Relaxed point defects in Mg4CuAgIn2S8 (Pm)

Each is one defect in a periodic cell, named by the atoms that it adds and removes. Nearby atoms may have rearranged, and its site needn't be the most stable one. Unless it was free, the lattice is the bulk crystal's, which may come from another functional.

One S vacancy (Ag3Cu3In6Mg12S23, charge +2), loosely relaxed in r2SCAN:
47
Lattice="-6.9224 0 6.5374 -0.0094 -8.0691 6.5396 6.9035 8.0691 6.5418" pbc="T T T"
S -1.191 -0.017 2.358
In 1.128 -0.02 3.195
S 1.084 -0.032 5.678
S -2.207 -1.899 5.782
S -5.89 -0.037 5.764
S 1.148 4.094 5.783
S 1.136 -3.986 5.869
S -2.284 1.951 5.911
Mg -4.509 -1.913 6.499
In -1.217 -4.048 6.594
Mg 2.251 -1.959 6.596
Cu -1.052 -0.005 6.554
Mg 1.651 1.989 6.753
Mg -2.287 1.864 8.648
S -4.624 -2.004 8.928
S -1.062 -0.146 8.877
S -4.638 1.98 8.929
S -1.252 4.001 8.948
S 2.358 -1.993 9.016
S 2.349 1.932 9.016
S 2.344 6.075 9.032
S -1.351 -4.087 9.066
S 5.595 4.062 9.054
Ag 1.066 -4.028 9.769
Mg -2.353 -2.006 9.763
Mg 4.639 1.938 9.817
Ag 1.121 3.994 9.824
Mg -2.306 -6.149 9.904
Ag -5.811 -4.05 9.898
In 1.172 -0.05 9.907
Mg 4.603 6.121 9.903
S 4.559 -1.851 12.239
S -2.371 -1.843 12.219
S 4.62 1.939 12.277
S 1.073 0.033 12.37
S 1.237 4.083 12.36
Mg -4.775 -6.074 13.027
In -1.231 -3.861 13.006
Cu 5.728 0.002 13.11
Mg 2.271 -1.967 13.158
Mg 2.318 1.999 13.178
Cu -0.896 -0.526 13.278
In -0.842 4.736 13.347
S -1.176 -0.04 15.445
S 2.318 1.966 15.609
Mg -2.285 -2.037 16.32
In 1.112 -0.026 16.369

One S vacancy (Ag3Cu3In6Mg12S23, charge -2), relaxed in r2SCAN:
47
Lattice="-6.9224 0 6.5374 -0.0094 -8.0691 6.5396 6.9035 8.0691 6.5418" pbc="T T T"
S -1.184 -0.016 2.337
In 1.094 -0.039 3.31
S -2.347 -1.993 5.707
S -2.32 1.911 5.737
S 4.675 6.138 5.713
S 0.735 -0.056 5.761
S -5.807 -0.01 5.811
S 1.243 -3.961 5.902
S 1.274 3.878 5.902
Mg 2.371 -1.756 6.432
Mg 2.334 1.707 6.409
In -1.158 -3.977 6.612
Mg -4.655 -2.061 6.602
Cu -1.408 -0.023 6.595
S 2.413 -2.014 8.88
S -1.119 -0.036 8.91
S 2.448 1.891 8.885
S 5.622 3.98 8.853
S -1.338 3.879 9.004
S 2.34 6.029 8.97
S -1.343 -3.932 9.102
S -4.539 -2.002 9.076
S -4.556 1.928 9.069
In 1.202 -0.049 9.741
Mg 4.711 1.977 9.812
Ag 1.063 3.896 9.828
Mg 4.648 5.994 9.755
Mg -2.281 -6.092 9.862
Ag -5.907 -4.09 9.881
Ag 1.093 -4.023 9.926
Mg -2.28 1.832 10.081
Mg -2.306 -1.8 10.158
S -2.859 -0.072 12.036
S 1.158 -0.058 12.263
S 4.709 1.95 12.297
S 1.179 3.982 12.389
In -1.437 3.599 12.686
In -1.374 -3.724 12.881
Mg 2.375 -2.113 13.038
Mg -4.577 -6.076 13.14
Cu 5.749 -0.047 13.073
Mg 2.342 1.984 13.061
Cu -0.912 -0.078 13.179
S -1.096 -0.066 15.458
S 2.344 1.941 15.518
Mg -2.238 -2.1 16.366
In 1.199 -0.059 16.402

One S vacancy (Ag3Cu3In6Mg12S23, charge +1, atomic moments summing to 0.5 μB), relaxed in r2SCAN:
47
Lattice="-6.9224 0 6.5374 -0.0094 -8.0691 6.5396 6.9035 8.0691 6.5418" pbc="T T T"
S -1.178 0.011 2.39
In 1.134 -0.017 3.214
S 1.077 0.03 5.711
S -2.315 -1.903 5.75
S -5.883 0.002 5.783
S 1.187 4.131 5.781
S 4.667 6.204 5.778
S 1.12 -3.952 5.852
S -2.275 1.999 5.928
Mg -4.664 -1.985 6.526
Cu -1.108 -0.048 6.519
In -1.249 -4.008 6.566
Mg 2.26 -1.931 6.578
Mg 1.925 2.046 6.667
Mg -2.268 1.898 8.651
S -1.059 -0.131 8.857
S -4.627 1.993 8.941
S -4.591 -1.987 8.968
S 2.389 -1.958 8.999
S 2.37 1.965 8.999
S -1.238 4.036 8.982
S 5.615 4.031 9.026
S 2.331 6.078 9.008
S -1.332 -4.063 9.054
Ag -5.836 -4.053 9.847
Ag 1.089 -3.989 9.762
Mg -2.324 -1.986 9.781
Mg 4.62 6.078 9.828
Mg -2.285 -6.123 9.92
In 1.185 -0.011 9.876
Mg 4.66 1.988 9.851
Ag 1.147 4.011 9.933
S -2.338 -1.831 12.239
S 1.082 0.041 12.348
S 4.619 1.941 12.31
S 1.122 4.019 12.439
Mg -4.769 -6.039 13.029
In -1.334 3.935 13.036
In -1.173 -3.84 13.053
Mg 2.361 -1.92 13.118
Cu 5.715 0.042 13.134
Mg 2.301 2.029 13.166
Cu -0.881 -0.476 13.305
S -1.167 -0.024 15.478
S 2.348 1.962 15.615
Mg -2.279 -2.001 16.423
In 1.131 -0.023 16.392

One S vacancy (Ag3Cu3In6Mg12S23, charge -1, atomic moments summing to 0.6 μB), relaxed in r2SCAN:
47
Lattice="-6.9224 0 6.5374 -0.0094 -8.0691 6.5396 6.9035 8.0691 6.5418" pbc="T T T"
S -1.204 0.018 2.343
In 1.076 -0.026 3.282
S -2.375 -1.952 5.717
S 0.772 0.024 5.741
S -2.338 1.95 5.734
S 4.683 6.151 5.732
S -5.832 0.014 5.807
S 1.215 -3.956 5.893
S 1.347 3.866 5.902
Mg 2.273 -1.758 6.442
Mg 2.483 1.689 6.402
Mg -4.724 -2.065 6.549
Cu -1.386 0.004 6.523
In -1.181 -3.949 6.615
S -1.081 0.041 8.841
S 2.415 -2.03 8.879
S 2.47 1.879 8.871
S 5.602 4.001 8.862
S -4.615 -2.004 9.009
S 2.326 6.035 8.979
S -1.336 -3.89 9.125
S -4.536 1.932 9.083
S -1.302 3.865 9.136
In 1.222 -0.051 9.739
Mg -2.294 -6.051 9.835
Mg 4.717 1.986 9.824
Mg 4.635 6.022 9.756
Ag -5.917 -4.099 9.868
Ag 1.109 -4.022 9.919
Mg -2.361 -1.73 9.899
Ag 1.156 3.886 9.851
Mg -2.29 1.776 10.117
S -2.793 -0.319 11.991
S 1.15 -0.064 12.252
S 4.685 1.984 12.31
S 1.086 3.96 12.396
In -1.522 3.626 12.748
In -1.129 -4.025 13.134
Mg 2.385 -2.074 13.058
Cu 5.725 -0.001 13.074
Mg 2.308 1.99 13.061
Mg -4.618 -6.062 13.157
Cu -0.904 -0.18 13.195
S -1.099 -0.064 15.457
S 2.333 1.956 15.516
Mg -2.248 -2.066 16.385
In 1.193 -0.043 16.402

One Mg vacancy (Ag3Cu3In6Mg11S24, charge -2), relaxed in r2SCAN:
47
Lattice="-6.9224 0 6.5374 -0.0094 -8.0691 6.5396 6.9035 8.0691 6.5418" pbc="T T T"
S -1.175 0.007 2.344
In 1.151 0.078 3.239
S -2.246 1.899 5.722
S 4.61 6.138 5.721
S -2.278 -1.931 5.751
S -5.882 0.006 5.787
S 1.093 -0.025 5.753
S 1.21 -4.108 5.915
S 1.18 4.064 5.882
In -1.106 -4.022 6.531
Mg 2.259 -2.046 6.501
Mg -4.635 -1.89 6.535
Cu -1.14 0.04 6.512
Mg 2.293 1.97 6.481
S -1.177 0.006 8.883
S -4.587 1.968 8.919
S 2.342 1.963 8.949
S -1.326 -4.018 9.02
S -4.617 -1.978 8.989
S 2.316 -1.975 8.98
S -1.294 4.044 9.002
S 5.606 4.046 9.004
S 2.339 6.131 8.989
Mg -2.332 -1.964 9.808
In 1.108 -0.005 9.793
Mg -2.376 1.983 9.765
Mg 4.622 1.97 9.819
Ag 1.122 4.036 9.839
Mg 4.624 6.126 9.84
Mg -2.309 -6.093 9.86
Ag 1.119 -4.133 9.855
Ag -5.809 -4.048 9.969
S -2.283 -1.934 12.28
S 1.054 0.019 12.286
S -2.267 1.934 12.258
S 4.615 1.946 12.271
S 1.173 4.053 12.395
In -1.258 -4.118 13.029
Mg 2.277 -1.952 13.094
Cu -1.181 -0.007 13.084
Cu 5.754 -0.016 13.066
Mg 2.298 1.989 13.088
In -1.206 4.05 13.064
S -1.168 0.008 15.424
S 2.31 1.962 15.508
Mg -2.314 -1.964 16.324
In 1.111 0.02 16.474

One Mg vacancy (Ag3Cu3In6Mg11S24, charge -1, atomic moments summing to 0.8 μB), relaxed in r2SCAN:
47
Lattice="-6.9224 0 6.5374 -0.0094 -8.0691 6.5396 6.9035 8.0691 6.5418" pbc="T T T"
S -1.17 0.007 2.351
In 1.17 0.086 3.22
S 1.066 0.002 5.748
S -2.201 1.876 5.711
S 4.631 6.133 5.716
S -2.276 -1.931 5.763
S -5.899 -0.006 5.778
S 1.223 -4.111 5.912
S 1.168 4.075 5.868
Mg 2.245 -2.041 6.52
Cu -1.134 0.042 6.507
Mg 2.29 1.998 6.498
In -1.085 -4.029 6.553
Mg -4.643 -1.918 6.551
S -1.175 -0.001 8.895
S -4.58 1.966 8.881
S -1.309 -4.018 9.032
S -4.622 -1.983 8.998
S 2.308 -1.976 8.986
S 2.335 1.969 8.955
S -1.296 4.037 9.004
S 5.608 4.045 9.006
S 2.344 6.13 8.99
Mg -2.32 -6.084 9.825
Ag 1.147 -4.147 9.848
Mg -2.337 -1.971 9.815
In 1.12 -0.001 9.804
Mg -2.381 1.984 9.771
Mg 4.617 1.975 9.812
Ag 1.12 4.041 9.834
Mg 4.625 6.113 9.841
Ag -5.827 -4.047 9.972
S -2.304 -1.93 12.286
S 1.048 0.02 12.292
S -2.279 1.932 12.259
S 4.624 1.954 12.274
S 1.175 4.046 12.387
In -1.251 -4.081 13.051
Mg 2.278 -1.947 13.094
Cu -1.185 -0.007 13.082
Cu 5.757 -0.016 13.063
Mg 2.291 1.989 13.092
In -1.195 4.029 13.073
S -1.179 0.009 15.419
S 2.299 1.969 15.517
Mg -2.318 -1.967 16.311
In 1.099 0.013 16.437

One In vacancy (Ag3Cu3In5Mg12S24, charge -3), relaxed in r2SCAN:
47
Lattice="-6.9224 0 6.5374 -0.0094 -8.0691 6.5396 6.9035 8.0691 6.5418" pbc="T T T"
S -1.146 0.035 2.354
In 1.143 0.018 3.302
S -2.253 -1.979 5.682
S 1.158 -4.036 5.783
S -5.875 0.012 5.782
S 1.027 -0.023 5.771
S -2.322 1.834 5.751
S 1.11 4.035 6.029
Mg 2.378 -1.965 6.476
Mg -4.575 -1.946 6.525
Cu -1.202 0.015 6.535
Mg 2.223 2.035 6.52
In -1.185 -4.038 6.565
S 5.56 4.057 8.705
S -1.193 -0.051 8.882
S -1.282 -4.046 9.017
S -4.566 -1.956 8.975
S 2.291 -2.015 8.954
S 2.353 1.868 8.989
S -4.607 1.992 8.963
S 2.372 6.165 9.006
Ag -5.969 -4.032 9.747
Mg 4.667 2.042 9.703
Ag 1.26 4.002 9.714
Mg 4.682 6.059 9.741
In 1.082 -0.063 9.834
S -1.258 4.04 9.759
Mg -2.333 1.914 9.852
Mg -2.292 -6.092 9.951
Mg -2.293 -2.001 9.965
Ag 1.138 -4.055 10.116
S 4.643 1.964 12.198
S -2.301 -1.962 12.317
S 4.529 -1.737 12.305
S 1.037 0.015 12.315
S -2.358 1.792 12.327
S 1.239 4.06 12.408
In -1.285 4.059 12.483
Mg -4.547 -6.082 13.034
Mg 2.306 1.979 13.044
Mg 2.209 -2.044 13.077
Cu -1.233 -0.105 13.08
Cu 5.731 0.075 13.113
S -1.15 0.009 15.435
S 2.348 1.989 15.497
Mg -2.359 -1.922 16.366
In 1.127 0.032 16.379

One In vacancy (Ag3Cu3In5Mg12S24, charge -2, atomic moments summing to 0.8 μB), loosely relaxed in r2SCAN:
47
Lattice="-6.9224 0 6.5374 -0.0094 -8.0691 6.5396 6.9035 8.0691 6.5418" pbc="T T T"
S -1.146 0.04 2.352
In 1.143 0.022 3.286
S -2.269 -1.955 5.674
S -2.305 1.84 5.749
S 1.165 -4.037 5.771
S -5.87 0.01 5.777
S 1.031 -0.013 5.766
S 1.104 4.039 6.011
Mg -4.597 -1.951 6.534
Mg 2.336 -1.978 6.505
Cu -1.221 0.008 6.507
Mg 2.202 2.042 6.539
In -1.175 -4.026 6.564
S 5.55 4.049 8.696
S -1.179 -0.057 8.884
S -1.269 -4.042 9.014
S -4.572 -1.96 8.982
S 2.302 -2.02 8.966
S 2.349 1.878 8.995
S -4.604 1.99 8.954
S 2.363 6.152 9.004
Ag -5.984 -4.031 9.735
Mg 4.661 2.045 9.713
Ag 1.265 4.003 9.75
Mg 4.677 6.063 9.715
In 1.105 -0.061 9.832
Mg -2.338 1.908 9.833
S -1.258 4.026 9.798
Mg -2.285 -6.087 9.922
Mg -2.295 -2.009 9.914
Ag 1.133 -4.066 10.102
S 4.652 1.977 12.208
S -2.316 -1.902 12.3
S 4.546 -1.741 12.323
S 1.044 0.013 12.32
S -2.377 1.759 12.317
S 1.252 4.047 12.416
In -1.26 4.054 12.507
Mg -4.565 -6.087 13.035
Mg 2.226 -2.056 13.082
Cu -1.237 -0.095 13.069
Cu 5.734 0.083 13.106
Mg 2.321 1.978 13.066
S -1.147 0.007 15.448
S 2.347 1.993 15.514
Mg -2.355 -1.929 16.394
In 1.144 0.026 16.379

One interstitial S atom (Ag3Cu3In6Mg12S25, charge -2), loosely relaxed in r2SCAN:
49
Lattice="-6.9224 0 6.5374 -0.0094 -8.0691 6.5396 6.9035 8.0691 6.5418" pbc="T T T"
S -1.143 0.101 2.392
In 1.137 0.099 3.295
S -2.187 -1.849 5.641
S -5.705 0.068 5.684
S -2.359 1.996 5.729
S 3.783 3.177 5.686
S 1.173 -4.03 5.82
S 0.975 0.048 5.769
S 5.207 6.121 6.029
In -1.223 -3.988 6.479
Mg -4.481 -1.855 6.537
Mg 2.174 -1.932 6.51
Mg 2.805 5.471 6.484
Cu -1.238 0.094 6.583
Mg 1.885 2.119 6.655
S 2.204 -2.023 8.868
S -1.27 0.067 8.898
S 2.39 6.015 8.899
S -1.383 -3.982 8.969
S -4.651 -1.931 8.988
S -4.468 1.995 9.049
S 2.224 1.969 9.026
S 5.681 3.908 9.053
S -1.454 4.193 9.188
Mg 4.694 6.062 9.679
Mg -2.396 -6.042 9.787
Ag -5.691 -4.163 9.812
Mg -2.357 -1.921 9.784
Ag 1.044 -4.071 9.873
In 1.002 -0.032 9.939
Mg 4.532 1.907 9.851
Ag 0.985 4.087 9.899
Mg 4.296 -1.823 10.248
Mg -2.143 2.053 10.236
S 2.514 -0.482 11.796
S -0.338 1.365 12.068
S -2.447 -1.868 12.247
S 4.72 1.959 12.301
S 0.754 -3.936 12.418
S 1.544 4.109 12.406
Mg 2.192 1.748 12.826
Cu 5.938 0.143 13.125
In -0.854 3.807 13.09
Mg -4.634 -6.046 13.155
In -1.494 -3.939 13.281
Cu -1.341 -0.191 13.269
S 2.28 1.85 15.332
S -1.266 -0.113 15.538
In 1.106 -0.103 16.27

One interstitial Ag atom (Ag4Cu3In6Mg12S24, charge +1), relaxed in r2SCAN:
49
Lattice="-6.9224 0 6.5374 -0.0094 -8.0691 6.5396 6.9035 8.0691 6.5418" pbc="T T T"
S -1.168 -0.006 2.317
In 1.114 -0.026 3.255
Ag 3.432 4.046 4.479
S -2.278 -1.928 5.718
S -5.87 -0.005 5.737
S 1.053 -0.011 5.734
S -2.286 1.897 5.731
S 4.629 6.136 5.704
S 1.167 -4.043 5.864
S 1.137 4.045 5.886
In -1.216 -4.034 6.511
Mg -4.611 -1.962 6.506
Mg 2.269 -1.978 6.523
Cu -1.16 -0.018 6.496
Mg 2.263 1.937 6.552
S -1.111 -0.099 8.827
S -4.594 -1.977 8.946
S -1.358 -4.052 8.989
S 2.383 -1.995 8.983
S -4.553 1.946 8.979
S 2.325 1.96 8.973
S -1.367 4.041 9
S 5.624 4.068 9.026
S 2.304 6.097 9
Mg -2.21 1.831 9.708
Mg -2.306 -6.129 9.806
Ag 0.993 -4.069 9.76
Mg -2.327 -1.986 9.796
In 1.149 -0.032 9.808
Mg 4.604 2.015 9.806
Ag 1.055 4.004 9.797
Mg 4.597 6.119 9.809
Ag -5.785 -4.043 9.866
S -2.291 1.958 12.227
S -2.315 -1.91 12.257
S 1.043 0.01 12.279
S 4.617 1.93 12.251
S 1.189 4.04 12.341
In -1.293 -4.037 13.044
Cu -1.155 -0.043 13.045
Mg -4.641 -6.11 13.061
Mg 2.257 -1.932 13.121
Cu 5.762 0.073 13.085
Mg 2.29 1.979 13.059
In -1.124 4.048 13.123
S -1.138 0.113 15.357
S 2.334 1.991 15.495
Mg -2.207 -1.823 16.26
In 1.133 0.038 16.342

One interstitial Cu atom (Ag3Cu4In6Mg12S24, charge +1), loosely relaxed in r2SCAN:
49
Lattice="-6.9224 0 6.5374 -0.0094 -8.0691 6.5396 6.9035 8.0691 6.5418" pbc="T T T"
S -1.168 0.013 2.31
In 1.095 0.057 3.234
S -2.247 -1.894 5.734
S -5.858 -0.034 5.749
S 1.068 0.054 5.715
S -2.198 1.933 5.698
S 4.655 6.138 5.742
S 1.235 -4.028 5.824
S 1.225 4.041 6.09
In -1.211 -4.033 6.431
Mg 2.378 -1.86 6.398
Mg -4.596 -1.98 6.532
Cu -1.136 0.012 6.536
Mg 2.362 1.938 6.58
Cu 1.75 -4.028 8.022
S -1.327 -4.02 8.935
S 2.343 -2.007 8.895
S -1.166 0.02 8.861
S -4.553 2.029 8.902
S -4.568 -1.9 8.989
S 2.356 1.905 9.009
S 5.613 4.038 9.04
S 2.344 6.068 9.025
S -1.286 4.043 9.062
Ag -5.761 -4.034 9.652
Mg -2.295 -6.099 9.78
Mg -2.279 -1.941 9.789
In 1.097 -0.033 9.82
Mg 4.641 1.945 9.813
Mg -2.273 1.982 9.835
Mg 4.629 6.119 9.817
Ag 1.135 3.963 9.872
Ag 0.696 -4.032 10.313
S -2.204 -1.918 12.244
S 1.074 -0.023 12.293
S -2.249 1.919 12.286
S 4.652 1.906 12.268
S 1.186 4.029 12.416
Mg -4.543 -6.198 12.947
In -1.22 -4.028 13.142
Mg 2.346 -1.924 13.137
Cu -1.137 0.007 13.085
Cu 5.738 -0.012 13.064
Mg 2.301 1.959 13.062
In -1.19 4.036 13.095
S -1.176 -0.018 15.411
S 2.326 1.93 15.516
In 1.1 -0.042 16.348
Mg -2.3 -1.969 16.365

One interstitial Mg atom (Ag3Cu3In6Mg13S24, charge +2), relaxed in r2SCAN:
49
Lattice="-6.9224 0 6.5374 -0.0094 -8.0691 6.5396 6.9035 8.0691 6.5418" pbc="T T T"
S -1.19 0.001 2.344
In 1.051 -0.009 3.28
S 1.016 -3.792 5.718
S 1.099 0.027 5.733
S -2.41 -1.855 5.791
S -5.766 0.029 5.816
S -2.364 1.905 5.799
S 1.141 4.006 5.836
S 4.633 6.165 5.787
Cu -1.012 0.012 6.527
In -1.301 -4.001 6.581
Mg 2.305 -1.919 6.605
Mg 2.269 1.994 6.595
Mg -3.385 0.007 7.512
S -4.495 -1.855 8.81
S -4.512 1.855 8.8
S -1.2 -0.003 8.904
S -1.261 -4.065 9.049
S 2.31 -2.008 9.025
S 2.308 1.941 9.019
S -1.346 4.058 9.047
S 2.274 6.089 9.03
S 5.563 4.071 9.051
Ag -5.824 -3.974 9.69
Mg -2.308 -6.116 9.837
Ag 1.163 -4.135 9.842
Ag 1.064 3.99 9.816
Mg 4.556 6.13 9.822
Mg -2.252 -2.038 9.9
In 1.158 -0.031 9.886
Mg -2.277 2.023 9.911
Mg 4.596 1.989 9.854
S -2.306 -1.944 12.319
S 0.995 -0.062 12.342
S -2.347 1.881 12.326
S 4.628 1.93 12.318
S 1.024 3.822 12.357
Mg -4.824 -5.801 12.848
Mg 2.059 5.856 12.848
In -1.214 -4.029 13.137
Mg 2.267 -2.008 13.108
Cu -1.21 -0.014 13.138
Cu 5.769 0.015 13.093
Mg 2.281 1.872 13.125
In -1.326 4.008 13.116
S -1.206 0.025 15.465
S 2.317 1.994 15.573
Mg -2.321 -1.938 16.403
In 1.078 0.014 16.354

One interstitial In atom (Ag3Cu3In7Mg12S24, charge +3), relaxed in r2SCAN:
49
Lattice="-6.9224 0 6.5374 -0.0094 -8.0691 6.5396 6.9035 8.0691 6.5418" pbc="T T T"
S -1.157 0.005 2.34
In 1.103 -0.057 3.307
In 3.344 3.989 4.213
S 4.459 5.872 5.529
S -2.305 -1.918 5.704
S -5.862 0.011 5.758
S 1.046 -0.034 5.767
S -2.287 1.854 5.764
S 1.152 -4.048 5.896
S 1.158 4.03 5.861
In -1.239 -4 6.494
Mg -4.618 -1.955 6.521
Mg 2.254 -2.006 6.516
Cu -1.169 -0.059 6.477
Mg 2.212 1.888 6.62
S -1.012 -0.245 8.795
S -1.407 -4.076 8.981
S -4.587 -1.952 8.956
S 2.46 -2.033 9.006
S -4.503 1.957 9.031
S 2.303 1.967 9.008
S -1.408 4.008 8.99
S 5.625 4.102 9.038
S 2.249 6.112 9.042
Mg -2.089 1.676 9.579
Ag 0.894 -4.056 9.673
Mg -2.321 -6.15 9.832
Mg -2.339 -2.015 9.808
In 1.198 -0.052 9.849
Mg 4.583 2.074 9.825
Ag 1.013 4.009 9.816
Mg 4.559 6.133 9.803
Ag -5.803 -3.99 9.908
S -2.42 2.109 12.082
S -2.322 -1.924 12.271
S 1.064 0.035 12.3
S 4.596 1.962 12.254
S 1.191 4.045 12.334
In -1.334 -4.071 12.976
Mg -4.646 -6.094 13.067
Cu -0.999 -0.311 13.146
Mg 2.298 2.012 13.106
Mg 2.196 -1.913 13.194
Cu 5.977 0.492 13.247
In -1.068 4.021 13.177
S -1.102 0.232 15.333
S 2.337 2.059 15.527
Mg -2.072 -1.737 16.15
In 1.16 0.115 16.367

One interstitial In atom (Ag3Cu3In7Mg12S24, charge +1), loosely relaxed in r2SCAN:
49
Lattice="-6.9224 0 6.5374 -0.0094 -8.0691 6.5396 6.9035 8.0691 6.5418" pbc="T T T"
S -1.161 0.029 2.368
In 1.108 -0.013 3.297
In 3.322 4.035 4.361
S -2.29 -1.911 5.724
S -5.854 -0.004 5.766
S 1.046 0.011 5.771
S -2.321 1.87 5.763
S 4.723 6.249 5.799
S 1.155 -4.03 5.889
S 1.098 4.027 5.895
In -1.239 -4.018 6.494
Mg -4.612 -1.962 6.542
Mg 2.273 -1.961 6.509
Cu -1.17 -0.023 6.517
Mg 2.305 1.92 6.596
S -1.087 -0.13 8.845
S -1.477 -4.05 8.966
S -4.605 -1.959 8.987
S 2.405 -1.965 8.965
S -4.546 1.937 8.987
S 2.337 1.969 9.011
S -1.351 4.026 9.017
S 5.619 4.072 9.031
S 2.315 6.09 9.027
Ag 0.829 -4.041 9.679
Mg -2.167 1.78 9.749
Mg -2.344 -1.975 9.84
In 1.169 -0.027 9.839
Mg 4.628 2.013 9.821
Ag 1.051 4.013 9.833
Mg 4.611 6.129 9.816
Mg -2.338 -6.133 9.851
Ag -5.802 -4.041 9.885
S -2.31 -1.91 12.288
S 1.086 -0.015 12.304
S -2.204 1.834 12.307
S 4.636 1.93 12.264
S 1.201 4.034 12.373
Mg -4.662 -6.105 13.07
In -1.316 -4.061 13.067
Cu -1.122 -0.071 13.07
Cu 5.777 0.09 13.135
Mg 2.307 1.972 13.079
In -1.132 4.042 13.119
Mg 2.305 -1.939 13.154
S -1.109 0.108 15.387
S 2.32 1.993 15.516
Mg -2.154 -1.798 16.319
In 1.152 0.034 16.379

One interstitial In atom (Ag3Cu3In7Mg12S24, charge +2, atomic moments summing to 0.7 μB), relaxed in r2SCAN:
49
Lattice="-6.9224 0 6.5374 -0.0094 -8.0691 6.5396 6.9035 8.0691 6.5418" pbc="T T T"
S -1.171 -0.011 2.317
In 1.098 -0.054 3.274
In 3.346 4.05 4.303
S -2.284 -1.93 5.722
S -5.881 -0.012 5.744
S 1.048 -0.014 5.745
S -2.293 1.871 5.747
S 4.644 6.133 5.703
S 1.158 -4.051 5.901
S 1.152 4.043 5.876
In -1.238 -4.04 6.497
Mg -4.608 -1.958 6.516
Mg 2.266 -1.984 6.503
Cu -1.166 -0.038 6.485
Mg 2.257 1.904 6.595
S -1.059 -0.175 8.811
S -1.424 -4.068 8.979
S -4.597 -1.977 8.956
S 2.438 -1.971 8.985
S -4.522 1.914 8.993
S 2.317 1.976 8.999
S -1.395 4.035 9.002
S 2.28 6.098 9.033
S 5.632 4.088 9.053
Ag 0.912 -4.076 9.596
Mg -2.136 1.738 9.669
Mg -2.317 -6.154 9.823
Mg -2.341 -1.996 9.813
In 1.173 -0.025 9.836
Mg 4.6 2.044 9.823
Ag 1.015 4.01 9.812
Mg 4.581 6.127 9.822
Ag -5.783 -4.032 9.907
S -2.274 1.965 12.221
S -2.313 -1.888 12.269
S 1.048 0.019 12.295
S 4.615 1.912 12.257
S 1.207 4.04 12.34
In -1.318 -4.044 13.01
Cu -1.164 -0.002 13.018
Mg -4.649 -6.122 13.056
Cu 5.753 0.05 13.085
Mg 2.301 1.986 13.078
Mg 2.249 -1.902 13.175
In -1.071 4.049 13.174
S -1.107 0.191 15.33
S 2.338 2.019 15.509
Mg -2.11 -1.738 16.227
In 1.151 0.074 16.356

S in place of one Ag atom (Ag2Cu3In6Mg12S25, charge +1), relaxed in r2SCAN:
48
Lattice="-6.9224 0 6.5374 -0.0094 -8.0691 6.5396 6.9035 8.0691 6.5418" pbc="T T T"
S -1.145 -0.093 2.333
In 1.157 -0.082 3.239
S 1.035 -0.039 5.738
S 4.646 6.097 5.744
S -2.259 -1.989 5.754
S -5.848 -0.058 5.758
S -2.29 1.862 5.784
S 1.211 -4.074 5.951
Mg 2.326 1.919 6.345
In -1.172 -4.094 6.516
Cu -1.167 -0.069 6.538
Mg -4.603 -2.016 6.555
Mg 2.262 -1.968 6.558
S 2.356 2.057 8.812
S -1.143 -0.015 8.862
S 2.337 6.092 8.925
S -4.533 -2.055 8.996
S -4.625 1.935 9.048
S -1.279 4.003 8.979
S 5.673 3.997 9.031
S -1.368 -4.107 9.101
S 2.396 -1.846 9.053
In 1.116 0.176 9.793
Mg -2.331 1.931 9.756
Mg 4.607 1.962 9.788
Ag 1.124 4.048 9.837
Mg 4.617 6.03 9.813
Mg -2.287 -6.274 9.879
Ag -5.777 -4.083 9.941
Mg -2.27 -1.934 9.863
S 0.678 -3.352 10.089
S 1.043 -3.955 12.153
S -2.248 1.926 12.224
S -2.317 -1.866 12.319
S 1.05 0.064 12.27
S 4.644 1.882 12.276
S 1.18 4.015 12.362
Mg 2.31 -1.866 13.038
In -1.408 -4.026 13.074
Cu -1.153 0.039 13.09
Cu 5.742 -0.048 13.071
Mg 2.314 1.989 13.11
In -1.178 4.005 13.097
Mg -4.644 -6.186 13.173
S -1.162 -0.004 15.418
S 2.367 1.957 15.547
Mg -2.196 -1.987 16.384
In 1.126 -0.01 16.358

S in place of one Cu atom (Ag3Cu2In6Mg12S25, charge +1), relaxed in r2SCAN:
48
Lattice="-6.9224 0 6.5374 -0.0094 -8.0691 6.5396 6.9035 8.0691 6.5418" pbc="T T T"
S -1.169 0.037 2.365
In 1.138 0.065 3.2
S -5.886 0.08 5.748
S 1.355 0.071 5.653
S -2.314 2.108 5.704
S 4.639 6.177 5.732
S 1.117 -3.985 5.766
S -2.344 -2.086 5.883
S 1.213 4.113 5.9
Mg 2.305 -1.988 6.533
Mg 2.372 2.082 6.54
In -1.154 -4.249 6.618
Mg -4.797 -1.912 6.579
S -0.887 -0.742 6.859
S -4.609 2.023 8.875
S -1.257 -4.063 9.05
S -4.641 -1.971 8.981
S 2.338 -2.023 8.968
S -1.233 -0.13 8.961
S 2.285 1.951 8.978
S -1.271 4.075 9.009
S 5.525 4.055 8.983
S 2.332 6.14 9.048
Mg -2.369 2.069 9.731
Mg -2.333 -6.076 9.848
Ag -5.901 -4.071 9.762
In 1.214 -0.068 9.849
Mg 4.584 1.971 9.795
Ag 1.126 4.032 9.844
Mg 4.627 6.149 9.783
Ag 1.139 -4.068 9.941
Mg -2.417 -2.136 9.9
S -2.251 1.958 12.195
S -2.282 -1.877 12.3
S 1.026 0.009 12.299
S 4.581 1.861 12.257
S 1.164 4.066 12.382
Mg -4.615 -6.003 12.97
In -1.22 4.063 13.032
In -1.189 -3.971 13.07
Mg 2.318 -1.914 13.134
Cu -1.19 0.049 13.059
Cu 5.726 -0.005 13.112
Mg 2.252 1.992 13.069
S -1.2 0.03 15.389
S 2.309 1.985 15.498
Mg -2.294 -1.943 16.344
In 1.067 0.041 16.348
